Relaxed surfaces of Al3BS6 (P21/c)

Miller indices refer to the conventional cell with roughly a = 9.4 Å, b = 6.1 Å, c = 18.7 Å, beta = 120.0°. A slab's termination, or an adsorbate's site, needn't be the most stable one. Unless it was free, the lattice is the bulk crystal's, which may come from another functional.

A (011) slab (24 Al, 8 B and 48 S atoms), relaxed in r2SCAN with the first 30 atoms held:
80
Lattice="9.3643 0 0 0.0034 17.3626 0 0 0 25.5757" pbc="T T F"
Al 4.958 4.809 10.786
B 2.326 6.886 10.913
S 0.561 7.29 10.942
Al 8.686 5.465 11.019
S 3.556 8.114 11.416
S 1.131 16.834 11.431
Al 2.73 10.161 11.466
S 4.123 0.404 11.61
B 2.358 0.729 11.852
S 7.433 1.333 11.942
S 0.691 10.603 12.403
S 1.834 2.352 12.457
Al 0.277 12.867 12.461
S 4.372 11.261 12.635
Al 4.005 13.515 12.714
Al 5.362 1.736 12.861
S 4.995 3.99 12.941
Al 9.091 2.384 13.114
S 7.533 12.899 13.119
S 8.677 4.648 13.173
S 1.935 13.918 13.633
B 7.01 14.522 13.724
S 5.244 14.847 13.966
Al 6.638 5.09 14.11
S 8.24 15.78 14.145
S 5.811 7.137 14.159
S 8.807 7.961 14.634
Al 0.682 9.786 14.557
B 7.042 8.365 14.663
Al 4.41 10.442 14.789
S 5.434 17.263 6.012
S 7.012 5.778 6.932
S 4.813 13.7 7.132
B 6.439 0.428 7.364
S 7.775 1.768 7.422
Al 4.506 15.863 7.554
Al 7.195 3.942 8.127
S 5.89 9.198 8.131
S 2.433 16.365 8.097
Al 6.659 7.192 8.521
S 8.848 10.116 8.55
B 7.058 10.424 8.842
S 6.331 16.96 8.977
Al 4.567 12.71 9.054
S 5.379 3.161 9.285
S 2.841 11.026 9.31
Al 0.724 11.718 9.37
S 8.867 3.698 9.642
Al 7.158 1.713 9.71
S 6.538 11.87 9.75
Al 2.161 15.433 10.04
S 2.868 5.299 10.234
S 0.402 13.698 10.289
S 4.081 14.303 10.62
S 6.594 6.465 10.673
S 2.773 8.786 14.903
S 5.287 0.948 14.956
S 8.966 1.553 15.286
S 6.5 9.952 15.341
Al 7.21 17.18 15.536
S 2.829 3.381 15.826
S 0.501 11.553 15.934
Al 2.21 13.538 15.865
Al 8.643 3.533 16.206
S 6.526 4.225 16.266
S 3.989 12.09 16.29
Al 4.801 2.541 16.522
S 3.04 15.654 16.599
B 2.309 4.827 16.734
S 0.52 5.135 17.025
Al 2.709 8.059 17.055
S 3.478 6.053 17.444
Al 2.173 11.309 17.449
S 6.938 16.248 17.479
Al 4.865 16.751 18.022
S 1.592 13.483 18.154
B 2.929 14.823 18.212
S 4.555 1.551 18.444
S 2.356 9.473 18.643
S 3.937 15.35 19.563

A (011) slab (24 Al, 8 B and 48 S atoms), relaxed in r2SCAN with the first 30 atoms held:
80
Lattice="9.3643 0 0 0.0034 17.3626 0 0 0 24.9112" pbc="T T F"
S 1.935 16.03 10.464
B 7.01 16.633 10.554
S 5.244 16.958 10.796
Al 6.638 7.202 10.94
S 8.237 0.529 10.975
S 5.811 9.249 10.99
Al 0.682 11.898 11.387
S 8.807 10.072 11.464
B 7.042 10.476 11.493
Al 4.41 12.554 11.62
S 2.753 10.992 11.819
S 5.371 3.057 11.856
S 9.053 3.707 12.11
S 6.518 12.1 12.096
Al 7.41 2.11 12.276
Al 1.957 15.252 12.635
S 2.85 5.263 12.815
S 0.315 13.656 12.801
S 6.615 6.37 13.092
S 3.997 14.305 13.055
Al 4.958 4.809 13.291
B 2.326 6.886 13.418
S 0.561 7.29 13.447
Al 8.686 5.465 13.524
S 3.556 8.114 13.922
S 1.131 16.834 13.936
Al 2.73 10.161 13.971
S 4.123 0.404 14.115
B 2.358 0.729 14.357
S 7.433 1.333 14.448
S 6.505 8.015 7
S 0.415 15.684 7.104
S 2.682 7.331 7.363
S 0.372 9.469 7.419
S 4.03 16.332 7.356
Al 2.011 17.127 7.478
B 2.129 9.032 7.587
S 1.182 1.78 7.788
S 3.417 10.327 7.775
Al 4.769 7.323 8.106
S 4.166 2.694 8.235
Al 8.354 7.926 8.153
B 2.393 2.94 8.494
S 7.447 3.567 8.647
Al 2.673 12.135 8.753
S 0.61 12.693 9.238
Al 0.239 15.103 9.195
S 1.817 4.457 9.315
S 4.384 13.339 9.462
Al 4.017 15.713 9.45
Al 5.497 3.791 9.627
Al 9.035 4.383 9.873
S 4.925 6.091 9.957
S 7.525 15 9.955
S 8.696 6.808 10.051
S 0.672 10.555 14.86
S 1.842 2.363 14.956
S 4.443 11.272 14.954
Al 0.333 12.979 15.038
Al 3.871 13.571 15.284
S 4.984 4.023 15.449
Al 5.351 1.65 15.461
S 7.55 12.906 15.597
Al 9.128 2.26 15.716
S 8.758 4.669 15.673
Al 6.695 5.228 16.158
S 1.921 13.795 16.265
B 6.975 14.422 16.417
S 5.201 14.668 16.676
Al 1.013 9.436 16.758
Al 4.599 10.04 16.805
S 5.951 7.036 17.137
S 8.186 15.582 17.124
B 7.239 8.331 17.324
Al 7.356 0.235 17.433
S 8.995 7.894 17.492
S 6.686 10.032 17.549
S 5.338 1.031 17.555
S 8.953 1.678 17.807
S 2.863 9.348 17.912

A (11-2) slab (36 Al, 12 B and 72 S atoms), relaxed in r2SCAN with the first 54 atoms held:
120
Lattice="11.1514 0 0 -3.2849 17.0491 0 0 0 29.8516" pbc="T T F"
S 7.156 13.431 11.242
S 9.814 5.47 11.63
S 2.472 14.052 11.813
Al -1.896 13.373 11.927
S 8.768 1.894 12.042
Al 3.218 11.89 12.078
S 1.429 10.474 12.221
S 6.438 6.575 12.777
Al 4.648 5.159 12.921
S -0.902 15.155 12.956
Al 9.763 3.676 13.072
S 5.394 2.997 13.185
S -1.948 11.579 13.369
S 4.66 12.135 13.732
Al 1.228 14.644 13.66
S 0.71 3.619 13.757
Al 0.158 11.021 14.066
S 9.21 8.055 14.208
S 4.09 9.092 14.244
S 0.093 0.596 14.337
S 1.884 16.63 14.367
B 1.151 2.05 14.544
B 5.099 10.568 14.522
Al 7.785 6.425 14.636
S 3.429 5.727 14.792
Al -2.135 15.764 14.808
S 8.48 4.263 14.895
Al 6.714 2.802 15.044
S 7.25 14.303 14.957
S 1.15 12.839 15.059
Al 7.945 12.141 15.215
B -0.52 7.998 15.33
B 3.428 16.516 15.308
S 7.77 0.921 15.514
S 2.694 1.936 15.484
S 0.489 9.474 15.608
S 6.52 10.511 15.643
Al 4.421 7.545 15.785
S -0.081 6.431 16.119
S 3.869 14.948 16.095
Al 3.35 3.922 16.192
S 6.527 6.987 16.483
S -0.816 15.569 16.666
Al 5.967 14.89 16.78
S 5.48 3.411 16.895
Al -0.07 13.407 16.931
S -1.859 11.991 17.074
S 3.15 8.092 17.63
Al 1.361 6.676 17.774
S 6.962 16.672 17.809
Al 6.475 5.193 17.925
S 2.107 4.514 18.039
S 5.916 13.096 18.222
S 8.574 5.136 18.61
S 4.985 12.108 6.868
S 4.657 8.547 7.656
Al 5.912 10.32 7.708
S 2.385 14.129 8.17
Al 3.319 12.147 8.312
S 1.605 10.448 8.431
S 8.036 10.464 8.367
S 1.205 6.101 9.108
S 7.53 7.495 9.263
Al 3.41 9.294 9.285
B 8.491 9.026 9.395
S 0.082 16.401 9.358
S 5.781 15.913 9.534
S 0.27 2.278 9.552
S 6.546 4.25 9.944
Al 1.14 14.281 9.912
S -0.639 12.871 10.088
Al 0.226 10.713 10.225
S 4.358 11.248 10.221
Al 1.706 0.611 10.344
S 6.065 0.631 10.302
Al 9.866 0.788 10.425
B 2.501 6.352 10.356
B 4.298 0.572 10.469
Al 0.568 4.521 10.519
S -1.228 9.074 10.522
B 7.002 15.139 10.628
Al 7.655 5.942 10.818
S 3.328 7.81 10.947
Al 6.661 2.551 11.297
S 2.885 4.805 11.279
S -3.12 16.467 11.482
S 3.24 1.516 11.579
S 4.623 0.001 18.273
S 7.698 2.099 18.369
S 1.693 13.761 18.573
Al -2.082 16.015 18.555
S 1.251 10.756 18.905
Al 8.075 12.624 19.034
B 8.728 3.428 19.223
S 5.807 9.492 19.33
Al 4.01 14.045 19.332
Al 9.149 0.729 19.427
B 3.566 0.945 19.382
S 1.799 0.886 19.55
Al 6.158 0.906 19.508
B 2.077 12.214 19.496
S 0.221 7.318 19.631
Al 4.353 7.853 19.627
S 5.217 5.695 19.763
Al 3.439 4.285 19.94
S -1.967 14.316 19.908
S 9.949 2.653 20.317
S 4.309 16.288 20.3
S 4.497 2.165 20.493
B 7.239 9.54 20.457
Al 1.169 9.272 20.567
S 8.2 11.071 20.588
S 3.374 12.465 20.744
S 2.974 8.118 21.421
Al 1.259 6.419 21.54
S 7.695 8.102 21.485
S 2.193 4.437 21.681
Al -1.333 8.246 22.144
S -0.078 10.019 22.196
S -0.406 6.458 22.984

A (110) slab (36 Al, 12 B and 72 S atoms), relaxed in r2SCAN with the first 56 atoms held:
120
Lattice="11.1514 0 0 3.2907 17.0479 0 0 0 29.8852" pbc="T T F"
Al 10.002 2.371 11.35
S 1.944 9.883 11.378
S 9.725 6.763 11.634
S 5.674 15.231 11.813
Al 3.369 11.467 11.955
S 11.767 3.657 12.059
Al 7.804 14.41 12.101
S 7.726 12.129 12.223
S 6.716 4.919 12.809
Al 6.638 2.638 12.931
S 2.675 13.391 12.973
Al 11.073 5.581 13.077
S 8.768 1.817 13.218
S 4.717 10.285 13.397
S 12.498 7.165 13.654
Al 4.441 14.677 13.682
S 8.46 15.64 13.813
Al 6.506 11.53 14.085
S 3.207 4.742 14.3
S 7.377 7.997 14.273
S 10.444 13.273 14.275
S 3.384 16.492 14.366
B 2.767 6.48 14.543
B 10.004 15.011 14.521
Al 7.709 5.848 14.66
S 5.394 2.074 14.787
Al 12.543 12.836 14.806
S 9.814 4.992 14.915
S 12.491 10.54 14.97
Al 9.763 2.696 15.08
S 5.76 13.458 15.099
Al 3.446 9.684 15.226
B 8.387 9.052 15.342
B 1.151 0.521 15.364
S 11.061 16.088 15.519
S 0.71 2.259 15.61
S 3.777 7.535 15.612
S 7.948 10.79 15.585
Al 4.648 4.002 15.8
S 5.985 16.94 16.072
Al 6.714 0.855 16.203
S 9.808 8.367 16.231
S 6.438 5.247 16.488
S 13.537 13.715 16.667
Al 11.233 9.951 16.808
S 8.48 2.141 16.912
Al 4.516 12.894 16.954
S 4.438 10.613 17.077
S 3.429 3.403 17.662
Al 3.35 1.122 17.784
S 10.538 11.875 17.826
Al 7.785 4.065 17.931
S 5.48 0.301 18.072
S 12.58 8.769 18.251
S 9.21 5.649 18.507
Al 12.304 13.161 18.535
S 8.716 16.021 6.906
S 11.211 13.464 7.61
Al 10.629 15.551 7.831
S 5.491 15.228 8.161
Al 7.602 14.763 8.333
S 7.85 12.333 8.447
S 8.516 0.168 8.715
S 10.889 9.412 9.246
S 1.695 6.151 9.268
Al 9.887 12.993 9.279
S 3.037 2.514 9.351
S 6.517 6.359 9.433
S 4.378 8.515 9.368
Al 4.13 6.381 9.741
B 6.121 8.176 9.732
B 13.214 16.567 9.663
S 8.755 3.546 9.918
Al 4.531 14.477 9.947
S 13.496 14.793 9.862
S 4.565 12.094 10.119
Al 6.753 11.473 10.23
S 8.989 14.957 10.239
Al 11.451 7.608 10.32
S 7.363 9.286 10.314
Al 1.976 4.172 10.357
S 11.097 0.679 10.482
B 4.305 3.01 10.541
B 11.644 10.537 10.486
Al 8.014 5.305 10.915
S 11.016 12.111 10.983
S 5.568 1.882 11.099
S 3.981 4.754 11.298
S 7.174 10.778 18.588
S 5.586 13.65 18.787
S 11.29 3.421 18.902
Al 3.14 10.226 18.97
B 6.849 12.522 19.344
B 10.662 4.995 19.399
S 11.208 14.853 19.403
Al 9.178 11.36 19.528
S 2.166 0.575 19.646
S 3.791 6.245 19.571
Al 10.855 7.924 19.566
Al 4.401 4.059 19.655
S 6.589 3.438 19.767
Al 6.623 1.055 19.938
S 8.81 0.739 20.023
S 2.399 11.986 19.967
Al 7.024 9.151 20.144
B 5.034 7.356 20.153
B 12.383 16.013 20.222
S 6.776 7.017 20.517
S 4.637 9.173 20.452
S 8.117 13.018 20.534
Al 1.267 2.539 20.606
S 11.416 6.12 20.639
S 9.459 9.381 20.618
S 13.79 15.364 21.17
S 3.304 3.199 21.438
Al 3.552 0.769 21.552
S 5.663 0.304 21.724
Al 3.816 17.029 22.054
S 11.095 2.068 22.275
S 5.729 16.559 22.979
